Relaxed structures from a DFT study of these cases:
- pseudomorphic V on fcc Co(110)
- V (Im-3m)

They can include metastable forms and reference structures, such as a clean host or a free molecule. Learned potentials proposed many of the starting structures, and made any amorphous part.

Whole layers (Co11V, net moment 17.7 μB), relaxed in r2SCAN+rVV10 with the first 3 atoms held:
12
Lattice="2.4772 0 0 0 3.5033 0 0 0 34.4" pbc="T T F"
Co 0 0 2
Co 1.239 1.752 3.239
Co 0 0 4.477
Co 1.239 1.752 5.707
Co 0 0 6.952
Co 1.239 1.752 8.192
Co 0 0 9.428
Co 1.239 1.752 10.658
Co 0 0 11.912
Co 1.239 1.752 13.143
Co 0 0 14.381
V 1.239 1.752 15.6

Whole layers (Co11V, net moment 15.3 μB), relaxed in PBEsol with the first 3 atoms held:
12
Lattice="2.4512 0 0 0 3.4666 0 0 0 34.0395" pbc="T T F"
Co 0 0 1.979
Co 1.226 1.733 3.205
Co 0 0 4.43
Co 1.226 1.733 5.653
Co 0 0 6.889
Co 1.226 1.733 8.116
Co 0 0 9.341
Co 1.226 1.733 10.556
Co 0 0 11.796
Co 1.226 1.733 13.016
Co 0 0 14.266
V 1.226 1.733 15.391

Whole layers (Co11V, net moment 15.5 μB), relaxed in rev-vdW-DF2 with the first 3 atoms held:
12
Lattice="2.473 0 0 0 3.4973 0 0 0 34.3412" pbc="T T F"
Co 0 0 1.997
Co 1.236 1.749 3.233
Co 0 0 4.47
Co 1.236 1.749 5.707
Co 0 0 6.954
Co 1.236 1.749 8.194
Co 0 0 9.431
Co 1.236 1.749 10.657
Co 0 0 11.911
Co 1.236 1.749 13.142
Co 0 0 14.409
V 1.236 1.749 15.537

Whole layers (Co11V, net moment 16.2 μB), relaxed in RPBE with the first 3 atoms held:
12
Lattice="2.5149 0 0 0 3.5566 0 0 0 34.9232" pbc="T T F"
Co 0 0 2.03
Co 1.257 1.778 3.288
Co 0 0 4.545
Co 1.257 1.778 5.798
Co 0 0 7.065
Co 1.257 1.778 8.324
Co 0 0 9.579
Co 1.257 1.778 10.824
Co 0 0 12.098
Co 1.257 1.778 13.349
Co 0 0 14.634
V 1.257 1.778 15.782

Whole layers (Co11V2, net moment 20.4 μB), relaxed in r2SCAN+rVV10 with the first 3 atoms held:
13
Lattice="2.4772 0 0 0 3.5033 0 0 0 34.4" pbc="T T F"
Co 0 0 2
Co 1.239 1.752 3.239
Co 0 0 4.477
Co 1.239 1.752 5.706
Co 0 0 6.954
Co 1.239 1.752 8.189
Co 0 0.001 9.424
Co 1.239 1.752 10.664
Co 0 0.001 11.908
Co 1.239 1.752 13.136
Co 0 0.001 14.355
V 1.239 1.752 15.713
V 0 0.001 17.198

Whole layers (Co11V2, net moment 16.7 μB), relaxed in PBEsol with the first 3 atoms held:
13
Lattice="2.4512 0 0 0 3.4666 0 0 0 34.0395" pbc="T T F"
Co 0 0 1.979
Co 1.226 1.733 3.205
Co 0 0 4.43
Co 1.226 1.733 5.655
Co 0 0 6.889
Co 1.226 1.733 8.111
Co 0.001 0 9.335
Co 1.226 1.733 10.561
Co 0.001 0 11.796
Co 1.227 1.734 12.998
Co 0.001 0 14.229
V 1.227 1.734 15.5
V 0.002 0 16.99

Whole layers (Co11V2, net moment 17.1 μB), relaxed in rev-vdW-DF2 with the first 3 atoms held:
13
Lattice="2.473 0 0 0 3.4973 0 0 0 34.3412" pbc="T T F"
Co 0 0 1.997
Co 1.236 1.749 3.233
Co 0 0 4.47
Co 1.236 1.749 5.706
Co 0 0 6.95
Co 1.236 1.748 8.183
Co 0 3.497 9.417
Co 1.236 1.748 10.655
Co 0 3.497 11.899
Co 1.236 1.748 13.114
Co 0 3.497 14.352
V 1.236 1.748 15.643
V 0 3.496 17.134

Whole layers (Co11V2, net moment 18.7 μB), relaxed in RPBE with the first 3 atoms held:
13
Lattice="2.5149 0 0 0 3.5566 0 0 0 34.9232" pbc="T T F"
Co 0 0 2.03
Co 1.257 1.778 3.288
Co 0 0 4.545
Co 1.257 1.778 5.799
Co 0 0 7.066
Co 1.257 1.778 8.319
Co 0 0 9.572
Co 1.257 1.778 10.831
Co 0 0 12.095
Co 1.257 1.778 13.335
Co 0 0 14.581
V 1.257 1.778 15.917
V 0 0 17.408

Whole layers (Co11V2, net moment 21 μB), relaxed in r2SCAN+rVV10 with the first 3 atoms held:
13
Lattice="2.4772 0 0 0 3.5033 0 0 0 34.4" pbc="T T F"
Co 0 0 2
Co 1.239 1.752 3.239
Co 0 0 4.477
Co 1.239 1.752 5.707
Co 0 0 6.954
Co 1.239 1.752 8.189
Co 0 0 9.423
Co 1.239 1.752 10.664
Co 0 0 11.905
Co 1.239 1.752 13.138
Co 0 0 14.352
V 1.239 1.752 15.719
V 0 0 17.225

Whole layers (Co11V2, net moment 22.8 μB), relaxed in r2SCAN+rVV10 with the first 3 atoms held:
13
Lattice="2.4772 0 0 0 3.5033 0 0 0 34.4" pbc="T T F"
Co 0 0 2
Co 1.239 1.752 3.239
Co 0 0 4.477
Co 1.239 1.752 5.708
Co 0 0 6.958
Co 1.239 1.752 8.194
Co 0 0 9.43
Co 1.239 1.752 10.668
Co 0 0 11.916
Co 1.239 1.752 13.155
Co 0 0 14.376
V 1.239 1.752 15.656
V 1.239 0 17.348

Whole layers (Co11V2, net moment 21.2 μB), relaxed in r2SCAN+rVV10 with the first 3 atoms held:
13
Lattice="2.4772 0 0 0 3.5033 0 0 0 34.4" pbc="T T F"
Co 0 0 2
Co 1.239 1.752 3.239
Co 0 0 4.477
Co 1.239 1.752 5.709
Co 0 0 6.951
Co 1.239 1.752 8.188
Co 0 0 9.421
Co 1.239 1.752 10.67
Co 0 0 11.886
Co 1.239 1.752 13.155
Co 0 0 14.301
V 0 1.752 15.805
V 1.239 0 17.279

Whole layers (Co11V2, net moment 22.6 μB), relaxed in r2SCAN+rVV10 with the first 3 atoms held:
13
Lattice="2.4772 0 0 0 3.5033 0 0 0 34.4" pbc="T T F"
Co 0 0 2
Co 1.239 1.752 3.239
Co 0 0 4.477
Co 1.239 1.752 5.708
Co 0 0 6.951
Co 1.239 1.752 8.19
Co 0 0 9.425
Co 1.239 1.752 10.671
Co 0 0 11.889
Co 1.239 1.752 13.172
Co 0 0 14.313
V 0 1.752 15.789
V 0 0 17.515

Whole layers (Co11V3, net moment 18.2 μB), relaxed in r2SCAN+rVV10 with the first 3 atoms held:
14
Lattice="2.4772 0 0 0 3.5033 0 0 0 34.4" pbc="T T F"
Co 0 0 2
Co 1.239 1.752 3.239
Co 0 0 4.477
Co 1.238 1.752 5.707
Co 2.477 0 6.956
Co 1.238 1.752 8.191
Co 2.476 0 9.427
Co 1.237 1.752 10.665
Co 2.476 0 11.91
Co 1.239 1.752 13.141
Co 0.007 0 14.37
V 1.32 1.752 15.697
V 0.282 0 17.211
V 1.689 1.752 18.643

Whole layers (Co11V3, net moment 16.4 μB), relaxed in PBEsol with the first 3 atoms held:
14
Lattice="2.4512 0 0 0 3.4666 0 0 0 34.0395" pbc="T T F"
Co 0 0 1.979
Co 1.226 1.733 3.205
Co 0 0 4.43
Co 1.226 1.733 5.655
Co 0.001 0 6.89
Co 1.227 1.733 8.114
Co 0 0 9.338
Co 1.225 1.733 10.561
Co 2.45 0 11.8
Co 1.224 1.733 12.995
Co 2.446 0 14.25
V 1.277 1.733 15.475
V 0.268 0 17
V 1.701 1.733 18.392

Whole layers (Co11V3, net moment 16.7 μB), relaxed in rev-vdW-DF2 with the first 3 atoms held:
14
Lattice="2.473 0 0 0 3.4973 0 0 0 34.3412" pbc="T T F"
Co 0 0 1.997
Co 1.236 1.749 3.233
Co 0 0 4.47
Co 1.237 1.749 5.706
Co 0.001 0 6.952
Co 1.238 1.749 8.187
Co 0 0 9.422
Co 1.236 1.749 10.657
Co 2.472 0 11.907
Co 1.234 1.749 13.114
Co 2.466 0 14.378
V 1.305 1.749 15.618
V 0.322 0 17.141
V 1.796 1.749 18.531

Whole layers (Co11V3, net moment 17.1 μB), relaxed in RPBE with the first 3 atoms held:
14
Lattice="2.5149 0 0 0 3.5566 0 0 0 34.9232" pbc="T T F"
Co 0 0 2.03
Co 1.257 1.778 3.288
Co 0 0 4.545
Co 1.257 1.778 5.799
Co 2.514 0 7.065
Co 1.256 1.778 8.319
Co 2.514 0 9.573
Co 1.256 1.778 10.829
Co 2.514 0 12.096
Co 1.256 1.778 13.328
Co 2.514 0 14.601
V 1.256 1.778 15.876
V 2.51 0 17.437
V 1.249 1.778 18.854

Whole layers (Co11V3, net moment 18.2 μB), relaxed in r2SCAN+rVV10 with the first 3 atoms held:
14
Lattice="2.4772 0 0 0 3.5033 0 0 0 34.4" pbc="T T F"
Co 0 0 2
Co 1.239 1.752 3.239
Co 0 0 4.477
Co 1.239 1.752 5.707
Co 0.001 0 6.956
Co 1.24 1.752 8.191
Co 0.002 0 9.427
Co 1.242 1.752 10.665
Co 0.003 0 11.91
Co 1.24 1.752 13.141
Co 2.473 0 14.37
V 1.163 1.752 15.697
V 2.203 0 17.211
V 0.796 1.752 18.644

Whole layers (Co11V3, net moment 18.1 μB), relaxed in r2SCAN+rVV10 with the first 3 atoms held:
14
Lattice="2.4772 0 0 0 3.5033 0 0 0 34.4" pbc="T T F"
Co 0 0 2
Co 1.239 1.752 3.239
Co 0 0 4.477
Co 1.239 1.751 5.707
Co 0 3.503 6.956
Co 1.239 1.751 8.191
Co 0 3.502 9.427
Co 1.239 1.75 10.665
Co 0 3.502 11.909
Co 1.239 1.75 13.142
Co 0 3.502 14.37
V 1.239 1.75 15.698
V 0 3.501 17.228
V 1.239 1.75 18.687

Whole layers (Co11V3, net moment 17.4 μB), relaxed in r2SCAN+rVV10 with the first 3 atoms held:
14
Lattice="2.4772 0 0 0 3.5033 0 0 0 34.4" pbc="T T F"
Co 0 0 2
Co 1.239 1.752 3.239
Co 0 0 4.477
Co 1.239 1.751 5.707
Co 0 3.502 6.955
Co 1.239 1.749 8.191
Co 0 3.5 9.425
Co 1.239 1.747 10.666
Co 0 3.498 11.905
Co 1.239 1.746 13.142
Co 0 3.497 14.359
V 1.239 1.744 15.731
V 0 3.494 17.16
V 0 1.742 18.794

Whole layers (Co11V3, net moment 18.7 μB), relaxed in r2SCAN+rVV10 with the first 3 atoms held:
14
Lattice="2.4772 0 0 0 3.5033 0 0 0 34.4" pbc="T T F"
Co 0 0 2
Co 1.239 1.752 3.239
Co 0 0 4.477
Co 1.239 1.752 5.706
Co 0 0 6.956
Co 1.239 1.752 8.191
Co 0 0 9.429
Co 1.239 1.752 10.663
Co 0 0 11.916
Co 1.239 1.752 13.137
Co 0 0.001 14.393
V 1.239 1.752 15.622
V 1.239 0.001 17.209
V 0 1.753 18.526

Whole layers (Co11V3, net moment 17.9 μB), relaxed in r2SCAN+rVV10 with the first 3 atoms held:
14
Lattice="2.4772 0 0 0 3.5033 0 0 0 34.4" pbc="T T F"
Co 0 0 2
Co 1.239 1.752 3.239
Co 0 0 4.477
Co 1.239 1.752 5.707
Co 0 0 6.957
Co 1.239 1.752 8.191
Co 0 0.001 9.429
Co 1.239 1.752 10.666
Co 0 0.001 11.912
Co 1.239 1.753 13.146
Co 0 0.001 14.378
V 1.239 1.753 15.656
V 1.239 0.001 17.202
V 1.239 1.753 18.791

Whole layers (Co11V3, net moment 18 μB), relaxed in r2SCAN+rVV10 with the first 3 atoms held:
14
Lattice="2.4772 0 0 0 3.5033 0 0 0 34.4" pbc="T T F"
Co 0 0 2
Co 1.239 1.752 3.239
Co 0 0 4.477
Co 1.239 1.752 5.709
Co 0 0 6.952
Co 1.239 1.752 8.188
Co 0 0 9.424
Co 1.239 1.752 10.67
Co 0 0 11.889
Co 1.239 1.752 13.158
Co 0 0 14.313
V 0 1.752 15.761
V 1.239 0 17.242
V 0 1.752 18.742

Whole layers (Co11V3, net moment 17.5 μB), relaxed in r2SCAN+rVV10 with the first 3 atoms held:
14
Lattice="2.4772 0 0 0 3.5033 0 0 0 34.4" pbc="T T F"
Co 0 0 2
Co 1.239 1.752 3.239
Co 0 0 4.477
Co 1.239 1.752 5.709
Co 0 0 6.952
Co 1.239 1.752 8.189
Co 0 0 9.423
Co 1.239 1.751 10.67
Co 0 3.503 11.888
Co 1.239 1.751 13.155
Co 0 3.503 14.302
V 0 1.751 15.786
V 1.239 3.503 17.153
V 1.239 1.751 18.794

Whole layers (Co11V3, net moment 18.5 μB), relaxed in r2SCAN+rVV10 with the first 3 atoms held:
14
Lattice="2.4772 0 0 0 3.5033 0 0 0 34.4" pbc="T T F"
Co 0 0 2
Co 1.239 1.752 3.239
Co 0 0 4.477
Co 1.239 1.752 5.708
Co 0 0 6.95
Co 1.239 1.752 8.19
Co 0 0 9.426
Co 1.239 1.752 10.671
Co 0 0.001 11.887
Co 1.239 1.752 13.169
Co 0 0.001 14.317
V 0 1.753 15.77
V 0 0.001 17.397
V 1.239 1.753 18.741

Whole layers (Co11V3, net moment 17.8 μB), relaxed in r2SCAN+rVV10 with the first 3 atoms held:
14
Lattice="2.4772 0 0 0 3.5033 0 0 0 34.4" pbc="T T F"
Co 0 0 2
Co 1.239 1.752 3.239
Co 0 0 4.477
Co 1.239 1.752 5.708
Co 0 0 6.951
Co 1.239 1.752 8.189
Co 0 0 9.425
Co 1.239 1.752 10.67
Co 0 0 11.889
Co 1.239 1.752 13.168
Co 0 0 14.307
V 0 1.752 15.779
V 0 0 17.39
V 0 1.752 19.053

Whole layers (Co11V, net moment 15.9 μB), relaxed in PBEsol with the first 3 atoms held:
12
Lattice="2.4512 0 0 0 3.4666 0 0 0 34.0395" pbc="T T F"
Co 0 0 1.979
Co 1.226 1.733 3.205
Co 0 0 4.43
Co 1.226 1.733 5.657
Co 0 0 6.886
Co 1.226 1.733 8.112
Co 0 0 9.335
Co 1.226 1.733 10.569
Co 0 0 11.784
Co 1.226 1.733 12.994
V 0 0 14.315
Co 1.226 1.733 15.478

Whole layers (Co11V, net moment 16.1 μB), relaxed in rev-vdW-DF2 with the first 3 atoms held:
12
Lattice="2.473 0 0 0 3.4973 0 0 0 34.3412" pbc="T T F"
Co 0 0 1.997
Co 1.236 1.749 3.233
Co 0 0 4.47
Co 1.236 1.749 5.708
Co 0 0 6.949
Co 1.236 1.749 8.187
Co 0 0 9.422
Co 1.236 1.749 10.665
Co 0 0 11.896
Co 1.236 1.749 13.114
V 0 0 14.449
Co 1.236 1.749 15.621

Whole layers (Co11V, net moment 17.2 μB), relaxed in RPBE with the first 3 atoms held:
12
Lattice="2.5149 0 0 0 3.5566 0 0 0 34.9232" pbc="T T F"
Co 0 0 2.03
Co 1.257 1.778 3.288
Co 0 0 4.545
Co 1.257 1.778 5.803
Co 0 0 7.065
Co 1.257 1.778 8.325
Co 0 0 9.58
Co 1.257 1.778 10.838
Co 0 0 12.099
Co 1.257 1.778 13.331
V 0 0 14.701
Co 1.257 1.778 15.887

Whole layers (Co11V, net moment 16.6 μB), relaxed in r2SCAN+rVV10 with the first 3 atoms held:
12
Lattice="2.4772 0 0 0 3.5033 0 0 0 34.4" pbc="T T F"
Co 0 0 2
Co 1.239 1.752 3.239
Co 0 0 4.477
Co 1.239 1.751 5.714
Co 0 3.502 6.951
Co 1.239 1.75 8.192
Co 0 3.502 9.434
Co 1.239 1.75 10.667
Co 0 3.502 11.908
Co 1.239 1.75 13.119
V 0 3.502 14.497
Co 1.239 1.75 15.818
